Relaxed structures: Pm-3m LaZn(110) on F-43m CdS(110)

4 cells of LaZn(110) on 3 of CdS(110), with [001] along [1-1-2]; the film is strained by −3.9% and −3.9% in the plane and +4.1% along its normal. The learned potential PET-MAD placed the film on the substrate, for up to three pairs of terminations. DFT then relaxed up to 6 Å on each side of the interface, with the rest of the substrate held and the rest of the film rigid, and the same atoms of each slab alone.

The interface (33 Cd, 20 La, 33 S and 20 Zn atoms), relaxed in r2SCAN+rVV10:
106
Lattice="4.1451 5.862 0 -8.2902 5.862 0 0 0 48" pbc="T T F"
S -2.065 1.59 6.894
S -6.21 7.452 6.894
S -2.065 7.452 6.894
Cd 0.007 0.443 7.543
Cd -4.138 6.305 7.543
Cd 0.007 6.305 7.543
Cd -2.067 2.965 8.992
Cd 2.078 2.965 8.992
Cd -2.067 8.827 8.992
S -4.14 4.418 9.161
S 0.005 4.418 9.161
S -4.14 10.28 9.161
S -2.069 1.511 11.132
S -6.214 7.373 11.132
S -2.069 7.373 11.132
Cd 0.003 0.048 11.226
Cd -4.142 5.91 11.226
Cd 0.003 5.91 11.226
Cd -2.072 2.931 13.236
Cd 2.072 2.931 13.236
S -4.145 4.396 13.236
S 0 4.397 13.236
Cd -2.072 8.793 13.236
S -4.145 10.258 13.236
Cd 0 0 15.309
S -2.073 1.466 15.309
Cd -4.145 5.862 15.309
Cd 0 5.862 15.309
S -6.218 7.327 15.309
S -2.073 7.328 15.309
Cd -2.072 2.931 17.381
Cd 2.072 2.931 17.381
S -4.145 4.396 17.381
S 0 4.397 17.381
Cd -2.072 8.793 17.381
S -4.145 10.258 17.381
Cd 0 0 19.454
S -2.073 1.466 19.454
Cd -4.145 5.862 19.454
Cd 0 5.862 19.454
S -6.218 7.327 19.454
S -2.073 7.328 19.454
Cd -2.072 2.931 21.526
Cd 2.072 2.931 21.526
S -4.145 4.396 21.526
S 0 4.397 21.526
Cd -2.072 8.793 21.526
S -4.145 10.258 21.526
S 2.081 7.251 23.49
Cd -4.178 5.829 23.618
Cd -0.018 5.87 23.606
S -6.215 7.323 23.59
S -2.11 7.296 23.553
Cd -4.121 11.677 23.666
Cd -2.11 2.95 25.466
Cd 2.114 3.101 25.499
Cd -2.066 8.79 25.544
S -0.067 4.356 25.619
S -4.194 4.429 25.738
S -4.094 10.374 25.898
S 1.648 7.068 27.22
S -2 7.119 27.593
S -6.372 7.7 27.72
Cd -4.693 5.72 27.97
Cd -0.026 4.797 28.158
Cd -3.535 9.021 28.372
La -0.36 0.402 28.643
La 0.209 8.518 29.077
La -2.255 6.021 30.276
Zn -0.975 3.211 30.444
La -6.139 8.775 30.363
Zn -5.302 5.381 30.519
Zn 0.828 5.683 30.637
Zn -2.993 9.471 30.826
Zn -7.006 6.271 32.227
La -1.7 1.251 32.679
Zn -2.214 4.314 32.793
Zn -4.395 10.161 32.831
Zn -0.616 6.486 32.865
La -3.917 7.094 32.972
La -1.018 9.509 33.039
La 0.821 3.603 33.098
Zn -0.606 2.586 35.642
Zn -4.751 5.517 35.642
La -1.643 5.517 35.642
Zn 1.466 5.517 35.642
La -5.788 8.448 35.642
Zn -2.679 8.448 35.642
La 0.43 8.448 35.642
La -3.715 11.379 35.642
La 0.432 4.039 38.231
La -3.713 6.97 38.231
La 2.505 6.97 38.231
La -1.64 9.901 38.231
Zn -2.674 4.045 38.66
Zn -6.819 6.976 38.66
Zn -0.602 6.976 38.66
Zn -4.747 9.907 38.66
Zn -0.579 2.566 40.792
Zn -4.724 5.497 40.792
Zn 1.493 5.497 40.792
Zn -2.652 8.428 40.792
La -1.618 5.498 41.227
La -5.763 8.429 41.227
La 0.455 8.429 41.227
La -3.691 11.36 41.227

The strained slab of Pm-3m LaZn(110) alone (20 La and 20 Zn atoms), relaxed in r2SCAN+rVV10:
40
Lattice="4.1451 5.862 0 -8.2902 5.862 0 0 0 25.6" pbc="T T F"
La -1.365 5.333 7.171
La -3.434 11.192 7.157
La -5.939 8.564 7.518
La 0.28 8.563 7.533
Zn -0.769 2.184 7.575
Zn -4.419 5.816 7.58
Zn 1.803 5.816 7.578
Zn -2.843 8.05 7.576
Zn -2.545 4.501 9.898
Zn -7.191 6.717 9.888
Zn -0.974 6.719 9.902
Zn -4.616 10.363 9.885
La 0.584 3.953 10.051
La -1.49 9.815 10.06
La -4.083 7.254 10.253
La 2.137 7.253 10.253
Zn -0.617 2.603 12.779
Zn -4.762 5.535 12.779
La -1.653 5.535 12.779
Zn 1.455 5.535 12.779
La -5.799 8.466 12.779
Zn -2.69 8.466 12.779
La 0.419 8.466 12.779
La -3.726 11.396 12.779
La 0.421 4.056 15.368
La -3.724 6.987 15.368
La 2.494 6.987 15.368
La -1.651 9.918 15.368
Zn -2.685 4.062 15.796
Zn -6.83 6.993 15.796
Zn -0.613 6.993 15.796
Zn -4.758 9.924 15.796
Zn -0.59 2.584 17.929
Zn -4.735 5.514 17.929
Zn 1.482 5.515 17.929
Zn -2.663 8.445 17.929
La -1.629 5.516 18.363
La -5.774 8.447 18.363
La 0.444 8.447 18.363
La -3.701 11.378 18.363
